Relaxed structures: Fm-3m Li3Sb(110) on Fm-3m K2S(110)

4 cells of Li3Sb(110) on 3 of K2S(110), with [1-10] along [1-1-2]; the film is strained by −2.2% and −2.2% in the plane and +0.3% along its normal. The learned potential PET-MAD placed the film on the substrate, for up to three pairs of terminations. DFT then relaxed up to 6 Å on each side of the interface, with the rest of the substrate held and the rest of the film rigid, and the same atoms of each slab alone.

The interface (42 K, 120 Li, 21 S and 40 Sb atoms), relaxed in r2SCAN+rVV10:
223
Lattice="5.2082 7.3655 0 -10.4163 7.3655 0 0 0 53.76" pbc="T T F"
K -7.815 5.657 6.976
K -2.607 5.657 6.976
K 2.602 5.657 6.976
K -7.815 9.076 6.978
K -2.607 9.076 6.978
K 2.602 9.076 6.978
S -5.212 7.364 7.145
S -0.004 7.364 7.145
S 5.204 7.364 7.145
S -2.61 3.683 9.493
S 2.598 3.683 9.493
S -2.61 11.048 9.493
K -0.003 1.86 9.605
K -5.211 5.505 9.609
K -0.003 5.505 9.609
K -5.211 9.226 9.605
K -0.003 9.226 9.605
K -5.211 12.871 9.609
S 0 0 12.157
K -2.604 1.841 12.157
K -7.812 5.524 12.157
K -2.604 5.524 12.157
K 2.604 5.524 12.157
S -5.208 7.365 12.157
S 0 7.366 12.157
K -7.812 9.207 12.157
K -2.604 9.207 12.157
K 0 1.841 14.761
S -2.604 3.683 14.761
S 2.604 3.683 14.761
K -5.208 5.524 14.761
K 0 5.524 14.761
K -5.208 9.207 14.761
K 0 9.207 14.761
S -2.604 11.048 14.761
K -5.208 12.889 14.761
S 0 0 17.365
K -2.604 1.841 17.365
K -7.812 5.524 17.365
K -2.604 5.524 17.365
K 2.604 5.524 17.365
S -5.208 7.365 17.365
S 0 7.366 17.365
K -7.812 9.207 17.365
K -2.604 9.207 17.365
K 0.007 9.222 19.776
K -0.036 2.025 19.877
K 0.065 5.424 19.902
K -5.07 9.3 19.872
K -5.245 12.987 19.88
S -2.726 3.806 20.009
S -7.668 10.97 19.999
S -2.621 11.068 20.025
K -5.363 5.535 20.164
S -0.068 0.218 22.249
S 0.134 7.361 22.155
K -7.566 8.737 22.417
K -2.667 5.869 22.546
K -2.628 1.915 22.67
K 2.721 5.465 22.773
K -3.537 12.511 22.812
K -1.061 10.196 22.86
S -5.828 6.047 23.659
Li -0.181 7.177 24.387
Li -9.958 8.004 24.473
Li -4.756 4.731 25.503
Li -7.37 6.735 25.568
Li -4.762 7.26 25.585
Sb -7.724 9.562 25.69
Sb -2.102 5.743 25.89
Sb 0.476 9.389 25.912
Li -5.151 10.389 25.977
Sb -4.882 13.068 25.971
Li -2.347 3.124 26.156
Li 3.086 4.746 26.215
Li -2.094 8.461 26.226
Li 0.366 3.931 26.267
Li 2.952 7.604 26.405
Li -2.344 11.403 26.404
Li -0.118 7.062 27.142
Li -9.271 7.973 27.26
Sb -6.04 5.736 28.116
Li -6.297 8.48 28.134
Sb -3.643 9.553 28.18
Sb -0.956 2.116 28.275
Li -3.679 4.067 28.296
Li -3.396 6.79 28.253
Li -0.913 10.197 28.316
Li 1.743 2.979 28.353
Li -0.977 4.894 28.397
Sb 1.769 5.736 28.354
Li 4.353 6.677 28.415
Li 1.629 8.609 28.427
Li -3.509 12.495 28.368
Li -5.994 11.335 28.483
Li 0.378 1.185 30.627
Li -2.226 3.026 30.627
Li 0.378 3.947 30.627
Li -4.83 4.867 30.627
Li 2.983 4.867 30.627
Sb -2.226 5.788 30.627
Li -7.434 6.709 30.627
Li 0.378 6.709 30.627
Li -4.83 7.63 30.627
Li 2.982 7.63 30.627
Li -2.226 8.55 30.627
Sb -7.434 9.471 30.627
Sb 0.378 9.471 30.627
Li -4.83 10.392 30.627
Li -2.226 11.312 30.627
Sb -4.83 13.154 30.627
Sb -0.924 2.105 32.942
Li 1.681 3.026 32.942
Li -3.528 3.947 32.942
Li -0.924 4.867 32.942
Sb -6.132 5.788 32.942
Sb 1.681 5.788 32.942
Li -3.528 6.709 32.942
Li 4.285 6.709 32.942
Li -8.736 7.629 32.942
Li -0.924 7.63 32.942
Li -6.132 8.55 32.942
Li 1.681 8.55 32.942
Sb -3.528 9.471 32.942
Li -0.924 10.392 32.942
Li -6.132 11.312 32.942
Li -3.528 12.233 32.942
Li 0.378 1.185 35.256
Li -2.226 3.026 35.256
Li 0.378 3.947 35.256
Li -4.83 4.867 35.256
Li 2.983 4.867 35.256
Sb -2.226 5.788 35.256
Li -7.434 6.709 35.256
Li 0.378 6.709 35.256
Li -4.83 7.63 35.256
Li 2.982 7.63 35.256
Li -2.226 8.55 35.256
Sb -7.434 9.471 35.256
Sb 0.378 9.471 35.256
Li -4.83 10.392 35.256
Li -2.226 11.312 35.256
Sb -4.83 13.154 35.256
Sb -0.924 2.105 37.571
Li 1.681 3.026 37.571
Li -3.528 3.947 37.571
Li -0.924 4.867 37.571
Sb -6.132 5.788 37.571
Sb 1.681 5.788 37.571
Li -3.528 6.709 37.571
Li 4.285 6.709 37.571
Li -8.736 7.629 37.571
Li -0.924 7.63 37.571
Li -6.132 8.55 37.571
Li 1.681 8.55 37.571
Sb -3.528 9.471 37.571
Li -0.924 10.392 37.571
Li -6.132 11.312 37.571
Li -3.528 12.233 37.571
Li 0.378 1.185 39.886
Li -2.226 3.026 39.886
Li 0.378 3.947 39.886
Li -4.83 4.867 39.886
Li 2.983 4.867 39.886
Sb -2.226 5.788 39.886
Li -7.434 6.709 39.886
Li 0.378 6.709 39.886
Li -4.83 7.63 39.886
Li 2.982 7.63 39.886
Li -2.226 8.55 39.886
Sb -7.434 9.471 39.886
Sb 0.378 9.471 39.886
Li -4.83 10.392 39.886
Li -2.226 11.312 39.886
Sb -4.83 13.154 39.886
Sb -0.924 2.105 42.2
Li 1.681 3.026 42.2
Li -3.528 3.947 42.2
Li -0.924 4.867 42.2
Sb -6.132 5.788 42.2
Sb 1.681 5.788 42.2
Li -3.528 6.709 42.2
Li 4.285 6.709 42.2
Li -8.736 7.629 42.2
Li -0.924 7.63 42.2
Li -6.132 8.55 42.2
Li 1.681 8.55 42.2
Sb -3.528 9.471 42.2
Li -0.924 10.392 42.2
Li -6.132 11.312 42.2
Li -3.528 12.233 42.2
Li 0.331 1.213 44.468
Li -2.183 2.991 44.468
Li 0.375 3.944 44.506
Li -4.877 4.895 44.468
Li 2.935 4.895 44.468
Li -7.391 6.673 44.468
Li 0.421 6.674 44.468
Li -4.833 7.626 44.506
Li 2.979 7.626 44.506
Li -2.273 8.578 44.468
Li -4.787 10.356 44.468
Li -2.229 11.309 44.506
Sb -2.23 5.785 44.579
Sb -7.438 9.468 44.579
Sb 0.374 9.468 44.579
Sb -4.834 13.151 44.579
Li -3.53 3.942 46.502
Li -8.738 7.625 46.502
Li -0.926 7.625 46.502
Li -6.134 11.308 46.502
Sb -0.929 2.101 46.78
Li 1.52 3.134 46.845
Li -0.769 4.753 46.842
Sb -6.137 5.784 46.78
Sb 1.675 5.784 46.78
Li -3.689 6.816 46.845
Li 4.124 6.816 46.845
Li -5.977 8.436 46.842
Li 1.835 8.436 46.842
Sb -3.533 9.466 46.78
Li -1.085 10.499 46.845
Li -3.373 12.119 46.842

The strained slab of Fm-3m Li3Sb(110) alone (120 Li and 40 Sb atoms), relaxed in r2SCAN+rVV10:
160
Lattice="5.2082 7.3655 0 -10.4163 7.3655 0 0 0 34.56" pbc="T T F"
Li -2.379 3.147 6.828
Li 3.145 4.769 6.836
Li -7.585 6.835 6.829
Li 0.227 6.829 6.846
Li -4.981 10.514 6.841
Li 0.539 1.087 6.868
Li -4.666 4.768 6.853
Sb -2.222 5.798 6.933
Li -2.062 8.451 6.851
Sb -7.432 9.483 6.931
Sb 0.383 9.481 6.932
Sb -4.824 13.164 6.934
Li 0.384 3.957 7.227
Li -4.823 7.638 7.228
Li 2.988 7.639 7.228
Li -2.223 11.326 7.226
Sb -0.922 2.121 9.128
Sb -6.131 5.805 9.129
Sb 1.689 5.8 9.128
Sb -3.524 9.484 9.128
Li -3.5 3.958 9.173
Li -3.471 6.688 9.248
Li -8.699 7.629 9.181
Li -0.91 7.645 9.181
Li -6.173 8.601 9.247
Li -0.862 10.376 9.249
Li -6.119 11.332 9.171
Li 1.734 3.003 9.253
Li -0.96 4.916 9.251
Li 4.345 6.694 9.252
Li 1.641 8.597 9.251
Li -3.568 12.274 9.252
Li 0.385 1.196 11.514
Li -2.219 3.038 11.514
Li 0.385 3.958 11.514
Li -4.823 4.879 11.514
Li 2.989 4.879 11.514
Sb -2.219 5.8 11.514
Li -7.427 6.721 11.514
Li 0.385 6.721 11.514
Li -4.823 7.641 11.514
Li 2.989 7.641 11.514
Li -2.219 8.562 11.514
Sb -7.427 9.483 11.514
Sb 0.385 9.483 11.514
Li -4.823 10.403 11.514
Li -2.219 11.324 11.514
Sb -4.823 13.165 11.514
Sb -0.917 2.117 13.829
Li 1.687 3.038 13.829
Li -3.521 3.958 13.829
Li -0.917 4.879 13.829
Sb -6.125 5.8 13.829
Sb 1.687 5.8 13.829
Li -3.521 6.721 13.829
Li 4.291 6.721 13.829
Li -8.729 7.641 13.829
Li -0.917 7.641 13.829
Li -6.125 8.562 13.829
Li 1.687 8.562 13.829
Sb -3.521 9.483 13.829
Li -0.917 10.403 13.829
Li -6.125 11.324 13.829
Li -3.521 12.245 13.829
Li 0.385 1.196 16.143
Li -2.219 3.038 16.143
Li 0.385 3.958 16.143
Li -4.823 4.879 16.143
Li 2.989 4.879 16.143
Sb -2.219 5.8 16.143
Li -7.427 6.721 16.143
Li 0.385 6.721 16.143
Li -4.823 7.641 16.143
Li 2.989 7.641 16.143
Li -2.219 8.562 16.143
Sb -7.427 9.483 16.143
Sb 0.385 9.483 16.143
Li -4.823 10.403 16.143
Li -2.219 11.324 16.143
Sb -4.823 13.165 16.143
Sb -0.917 2.117 18.458
Li 1.687 3.038 18.458
Li -3.521 3.958 18.458
Li -0.917 4.879 18.458
Sb -6.125 5.8 18.458
Sb 1.687 5.8 18.458
Li -3.521 6.721 18.458
Li 4.291 6.721 18.458
Li -8.729 7.641 18.458
Li -0.917 7.641 18.458
Li -6.125 8.562 18.458
Li 1.687 8.562 18.458
Sb -3.521 9.483 18.458
Li -0.917 10.403 18.458
Li -6.125 11.324 18.458
Li -3.521 12.245 18.458
Li 0.385 1.196 20.772
Li -2.219 3.038 20.772
Li 0.385 3.958 20.772
Li -4.823 4.879 20.772
Li 2.989 4.879 20.772
Sb -2.219 5.8 20.772
Li -7.427 6.721 20.772
Li 0.385 6.721 20.772
Li -4.823 7.641 20.772
Li 2.989 7.641 20.772
Li -2.219 8.562 20.772
Sb -7.427 9.483 20.772
Sb 0.385 9.483 20.772
Li -4.823 10.403 20.772
Li -2.219 11.324 20.772
Sb -4.823 13.165 20.772
Sb -0.917 2.117 23.087
Li 1.687 3.038 23.087
Li -3.521 3.958 23.087
Li -0.917 4.879 23.087
Sb -6.125 5.8 23.087
Sb 1.687 5.8 23.087
Li -3.521 6.721 23.087
Li 4.291 6.721 23.087
Li -8.729 7.641 23.087
Li -0.917 7.641 23.087
Li -6.125 8.562 23.087
Li 1.687 8.562 23.087
Sb -3.521 9.483 23.087
Li -0.917 10.403 23.087
Li -6.125 11.324 23.087
Li -3.521 12.245 23.087
Li 0.337 1.224 25.355
Li -2.176 3.003 25.354
Li 0.382 3.955 25.392
Li -4.871 4.907 25.355
Li 2.942 4.907 25.355
Li -7.384 6.685 25.354
Li 0.428 6.685 25.354
Li -4.826 7.638 25.392
Li 2.986 7.638 25.392
Li -2.267 8.59 25.355
Li -4.78 10.368 25.354
Li -2.222 11.321 25.392
Sb -2.223 5.797 25.466
Sb -7.431 9.48 25.466
Sb 0.381 9.48 25.466
Sb -4.827 13.163 25.466
Li -3.523 3.954 27.389
Li -8.731 7.637 27.389
Li -0.919 7.637 27.389
Li -6.127 11.32 27.389
Sb -0.922 2.113 27.667
Li 1.526 3.145 27.732
Li -0.762 4.765 27.728
Sb -6.13 5.795 27.667
Sb 1.682 5.795 27.667
Li -3.682 6.828 27.732
Li 4.13 6.828 27.732
Li -5.97 8.448 27.728
Li 1.842 8.448 27.728
Sb -3.526 9.478 27.667
Li -1.078 10.511 27.732
Li -3.366 12.131 27.728
